Relaxed structures: Pt2AgSe4

In Pt2AgSe4, one Se atom in 16 (next to 1 Ag and 3 Pt) was replaced by P, Cl or Br. All runs used one cell of 28 atoms, in which the atoms and the lattice relaxed.

Pt2AgSe4 (P2/m), relaxed in r2SCAN+D3(BJ):
{"group": "P2/m", "cell": {"a": 6.526, "b": 7.456, "c": 7.087, "beta": 117.12}, "sites": [["Ag", "2m", 0.1851, 0, 0.4176], ["Pt", "1b", 0, 0.5, 0], ["Pt", "1f", 0, 0.5, 0.5], ["Pt", "2j", 0.5, 0.2552, 0], ["Se", "2m", 0.4598, 0, 0.2145], ["Se", "2n", 0.4346, 0.5, 0.2096], ["Se", "4o", 0.074, 0.2767, 0.7744]]}

P substituting for Se (next to 1 Ag and 3 Pt) in Pt2AgSe4 (P2/m), 1 in 16, relaxed in r2SCAN:
28
Lattice="3.1363 -0.026 -6.3564 0.0282 -7.4894 -0.0177 -9.9596 0.0228 -6.2493" pbc="T T T"
Se -5.583 -5.426 -11.182
Se -5.591 -2.112 -11.173
Ag -6.652 -0.03 -9.973
Pt -5.113 -3.769 -9.449
Ag -3.55 -0.013 -8.869
Se -4.62 -5.42 -7.718
Se -4.659 -2.077 -7.745
Se -1.057 -0.015 -7.734
Se -1.259 -3.786 -7.63
Se -7.783 -3.737 -7.572
Se -7.67 0.002 -7.592
Pt 3.137 -3.793 -6.364
Pt -6.67 -5.576 -6.271
Pt -0.199 -5.616 -6.298
Pt -3.379 -3.794 -6.276
Pt -6.67 -1.905 -6.266
Pt -0.139 -1.927 -6.347
Se 0.961 -3.771 -5.031
Se -5.552 -3.747 -4.962
Se 0.799 -0.024 -4.976
Se -5.678 -7.469 -4.936
P -2.108 -5.258 -4.923
Se -2.179 -2.081 -4.887
Ag -3.124 -7.259 -3.899
Pt -1.683 -3.795 -3.216
Ag -0.183 -0.019 -2.579
Se -1.205 -5.42 -1.458
Se -1.232 -2.104 -1.421

P substituting for Se (next to 1 Ag and 3 Pt) in Pt2AgSe4 (P2/m), 1 in 16, relaxed in PBEsol:
28
Lattice="3.0862 -0.0305 -6.2602 0.0284 -7.4803 -0.0224 -9.8564 0.0195 -6.1822" pbc="T T T"
Se -5.552 -5.43 -11.035
Se -5.564 -2.116 -11.025
Ag -6.596 -0.038 -9.893
Pt -5.072 -3.773 -9.323
Ag -3.534 -0.017 -8.718
Se -1.022 -7.495 -7.678
Se -4.565 -5.426 -7.618
Se -4.607 -2.079 -7.645
Se -1.235 -3.78 -7.546
Se -7.676 -3.741 -7.503
Se -7.582 -0.003 -7.524
Pt 3.085 -3.794 -6.271
Pt -0.154 -1.913 -6.264
Pt -6.603 -5.585 -6.199
Pt -0.204 -5.62 -6.225
Pt -3.353 -3.789 -6.192
Pt -6.608 -1.9 -6.189
Se -5.627 -7.469 -4.861
P -2.105 -5.271 -4.852
Se 0.9 -3.768 -4.947
Se -5.528 -3.749 -4.885
Se 0.769 -0.026 -4.888
Se -2.178 -2.065 -4.822
Ag -3.088 -7.272 -3.878
Pt -1.663 -3.778 -3.18
Ag -0.183 -0.016 -2.502
Se -1.189 -5.414 -1.45
Se -1.21 -2.099 -1.411

P substituting for Se (next to 1 Ag and 3 Pt) in Pt2AgSe4 (P2/m), 1 in 16, relaxed in r2SCAN+D3(BJ):
28
Lattice="3.1132 -0.0276 -6.31 0.0286 -7.4486 -0.0192 -9.8894 0.0222 -6.2053" pbc="T T T"
Se -5.551 -5.409 -11.1
Se -5.56 -2.094 -11.091
Ag -6.603 -0.033 -9.888
Pt -5.079 -3.751 -9.379
Ag -3.53 -0.014 -8.812
Se -4.582 -5.403 -7.661
Se -4.621 -2.059 -7.688
Se -1.058 -0.017 -7.688
Se -1.25 -3.765 -7.601
Se -7.726 -3.718 -7.541
Se -7.633 0.001 -7.535
Pt -0.196 -5.588 -6.259
Pt 3.113 -3.774 -6.317
Pt -0.138 -1.913 -6.305
Pt -6.623 -5.549 -6.225
Pt -3.356 -3.775 -6.232
Pt -6.625 -1.893 -6.219
Se 0.949 -3.751 -4.974
Se -5.625 -7.43 -4.899
P -2.097 -5.24 -4.888
Se -5.514 -3.728 -4.902
Se -2.17 -2.058 -4.852
Se 0.811 -0.024 -4.945
Ag -3.096 -7.226 -3.864
Pt -1.669 -3.771 -3.193
Ag -0.187 -0.019 -2.578
Se -1.191 -5.399 -1.449
Se -1.215 -2.083 -1.412

Cl substituting for Se (next to 1 Ag and 3 Pt) in Pt2AgSe4 (P2/m), 1 in 16, relaxed in r2SCAN:
28
Lattice="3.1919 0.0068 -6.4211 0.0335 -7.5007 0.025 -9.9385 0.0643 -6.2129" pbc="T T T"
Se -5.471 -5.329 -11.202
Se -5.484 -2.008 -11.219
Ag -6.494 -7.424 -9.95
Pt -5.043 -3.658 -9.474
Ag -3.552 -7.395 -8.998
Se -4.618 -1.988 -7.762
Se -4.6 -5.326 -7.731
Se -1.086 -0.01 -7.672
Se -7.606 -7.418 -7.594
Se -1.231 -3.772 -7.624
Se -7.778 -3.677 -7.555
Pt -0.027 -5.612 -6.359
Pt -0.077 -1.932 -6.357
Pt -6.631 -5.499 -6.258
Pt -3.391 -3.645 -6.333
Pt -6.646 -1.829 -6.275
Se 1.061 -3.759 -5.06
Se -5.499 -3.646 -4.984
Se 0.926 -0.011 -5.037
Se -5.623 -7.408 -4.923
Se -2.101 -2.083 -4.869
Cl -2.077 -5.475 -4.769
Ag -3.205 -0.107 -3.587
Pt -1.702 -3.757 -3.115
Ag -0.189 -0.004 -2.671
Se -1.243 -5.415 -1.397
Se -1.244 -2.11 -1.439
Pt 0.02 -3.75 0.004

Cl substituting for Se (next to 1 Ag and 3 Pt) in Pt2AgSe4 (P2/m), 1 in 16, relaxed in PBEsol:
28
Lattice="3.1718 0.0049 -6.3351 0.0232 -7.4803 0.0173 -9.8172 0.0451 -6.1005" pbc="T T T"
Se -5.395 -5.352 -11.029
Se -5.404 -2.024 -11.042
Ag -6.4 -7.432 -9.836
Pt -4.971 -3.681 -9.321
Ag -3.515 -7.412 -8.82
Se -4.533 -5.35 -7.602
Se -4.55 -2.009 -7.629
Se -1.044 -0.001 -7.602
Se -7.505 -7.425 -7.502
Se -1.19 -3.754 -7.538
Se -7.665 -3.694 -7.443
Pt -0.032 -5.597 -6.268
Pt -0.062 -1.912 -6.273
Pt -6.551 -5.522 -6.15
Pt -3.337 -3.657 -6.225
Pt -6.561 -1.844 -6.164
Se 1.041 -3.746 -4.979
Se -5.446 -3.668 -4.876
Se 0.908 -0.005 -4.93
Se -5.567 -7.419 -4.805
Se -2.072 -2.054 -4.807
Cl -2.065 -5.43 -4.74
Ag -3.121 -0.07 -3.571
Pt -1.693 -3.742 -3.088
Ag -0.201 0 -2.586
Se -1.239 -5.405 -1.388
Se -1.228 -2.099 -1.422
Pt 0.013 -3.746 -0.002

Cl substituting for Se (next to 1 Ag and 3 Pt) in Pt2AgSe4 (P2/m), 1 in 16, relaxed in r2SCAN+D3(BJ):
28
Lattice="3.1747 0.0075 -6.3763 0.0344 -7.4563 0.0261 -9.8668 0.0666 -6.1606" pbc="T T T"
Se -5.432 -5.307 -11.115
Se -5.442 -1.985 -11.132
Ag -6.44 -7.38 -9.864
Pt -5.001 -3.637 -9.399
Ag -3.517 -7.35 -8.931
Se -4.558 -5.305 -7.668
Se -4.574 -1.964 -7.7
Se -1.22 -3.748 -7.59
Se -1.088 -0.008 -7.619
Se -7.562 -7.374 -7.533
Se -7.72 -3.655 -7.515
Pt -0.027 -5.578 -6.308
Pt -3.361 -3.623 -6.279
Pt -0.071 -1.917 -6.311
Pt -6.581 -5.468 -6.204
Pt -6.594 -1.815 -6.222
Se 1.059 -3.734 -5
Se 0.934 -0.008 -4.997
Se -5.564 -7.361 -4.877
Se -5.456 -3.623 -4.917
Se -2.085 -2.056 -4.831
Cl -2.065 -5.452 -4.748
Ag -3.175 -0.09 -3.556
Pt -1.69 -3.736 -3.097
Ag -0.187 -0.001 -2.655
Se -1.234 -5.395 -1.387
Se -1.231 -2.089 -1.429
Pt 0.019 -3.73 0.003

Br substituting for Se (next to 1 Ag and 3 Pt) in Pt2AgSe4 (P2/m), 1 in 16, relaxed in r2SCAN:
28
Lattice="3.193 0.0067 -6.4484 0.0323 -7.5138 0.0242 -9.96 0.0622 -6.2485" pbc="T T T"
Se -5.478 -5.328 -11.262
Se -5.492 -2.001 -11.279
Ag -6.505 -7.427 -10.005
Pt -5.052 -3.654 -9.534
Ag -3.581 -7.406 -9.069
Se -4.621 -5.324 -7.795
Se -4.624 -1.99 -7.809
Se -1.221 -3.772 -7.658
Se -1.11 -0.022 -7.673
Se -7.616 -7.424 -7.643
Se -7.796 -3.674 -7.595
Pt -0.017 -5.626 -6.392
Pt -3.402 -3.656 -6.377
Pt -0.075 -1.937 -6.369
Pt -6.645 -5.5 -6.304
Pt -6.662 -1.824 -6.322
Pt -9.928 -3.683 -6.239
Se 1.072 -3.771 -5.089
Se 0.933 -0.012 -5.055
Se -5.645 -7.419 -4.967
Se -5.517 -3.642 -5.034
Se -2.109 -2.103 -4.885
Br -2.154 -5.534 -4.814
Ag -3.272 -0.216 -3.55
Pt -1.703 -3.749 -3.103
Ag -0.179 0 -2.679
Se -1.225 -5.413 -1.394
Se -1.238 -2.096 -1.424

Br substituting for Se (next to 1 Ag and 3 Pt) in Pt2AgSe4 (P2/m), 1 in 16, relaxed in PBEsol:
28
Lattice="3.1709 0.0068 -6.3627 0.0239 -7.4939 0.02 -9.8424 0.0481 -6.1414" pbc="T T T"
Se -5.405 -5.343 -11.093
Se -5.416 -2.007 -11.108
Ag -6.415 -7.425 -9.895
Pt -4.984 -3.666 -9.387
Ag -3.551 -7.411 -8.896
Se -4.559 -5.34 -7.673
Se -4.561 -2 -7.683
Se -7.518 -7.423 -7.555
Se -1.178 -3.756 -7.568
Se -1.075 -0.016 -7.599
Se -7.686 -3.683 -7.487
Pt -0.02 -5.612 -6.3
Pt -3.352 -3.661 -6.277
Pt -0.064 -1.918 -6.281
Pt -6.567 -5.516 -6.201
Pt -6.58 -1.831 -6.217
Pt -9.816 -3.692 -6.135
Se 1.052 -3.759 -5.006
Se -5.591 -7.422 -4.852
Se -5.468 -3.656 -4.933
Se 0.912 -0.007 -4.946
Br -2.131 -5.5 -4.773
Se -2.083 -2.081 -4.821
Ag -3.186 -0.175 -3.531
Pt -1.693 -3.738 -3.071
Ag -0.198 0.003 -2.596
Se -1.217 -5.406 -1.38
Se -1.223 -2.085 -1.405

Br substituting for Se (next to 1 Ag and 3 Pt) in Pt2AgSe4 (P2/m), 1 in 16, relaxed in r2SCAN+D3(BJ):
28
Lattice="3.1738 0.0077 -6.4039 0.0339 -7.4683 0.0262 -9.8848 0.0661 -6.1978" pbc="T T T"
Se -5.436 -5.303 -11.177
Se -5.449 -1.974 -11.194
Ag -6.449 -7.378 -9.917
Pt -5.008 -3.628 -9.461
Ag -3.542 -7.356 -9.005
Se -4.577 -5.3 -7.735
Se -4.578 -1.963 -7.748
Se -7.571 -7.376 -7.583
Se -1.208 -3.748 -7.624
Se -7.735 -3.649 -7.557
Se -1.116 -0.021 -7.617
Pt -0.016 -5.591 -6.342
Pt -6.593 -5.466 -6.253
Pt -3.371 -3.631 -6.326
Pt -0.07 -1.921 -6.323
Pt -6.607 -1.807 -6.271
Pt -9.853 -3.658 -6.189
Se 1.07 -3.746 -5.028
Se -5.472 -3.617 -4.969
Se 0.94 -0.009 -5.016
Se -5.582 -7.368 -4.924
Br -2.144 -5.508 -4.785
Se -2.092 -2.077 -4.847
Ag -3.239 -0.204 -3.513
Pt -1.69 -3.728 -3.083
Ag -0.185 0.002 -2.668
Se -1.212 -5.393 -1.383
Se -1.223 -2.074 -1.414
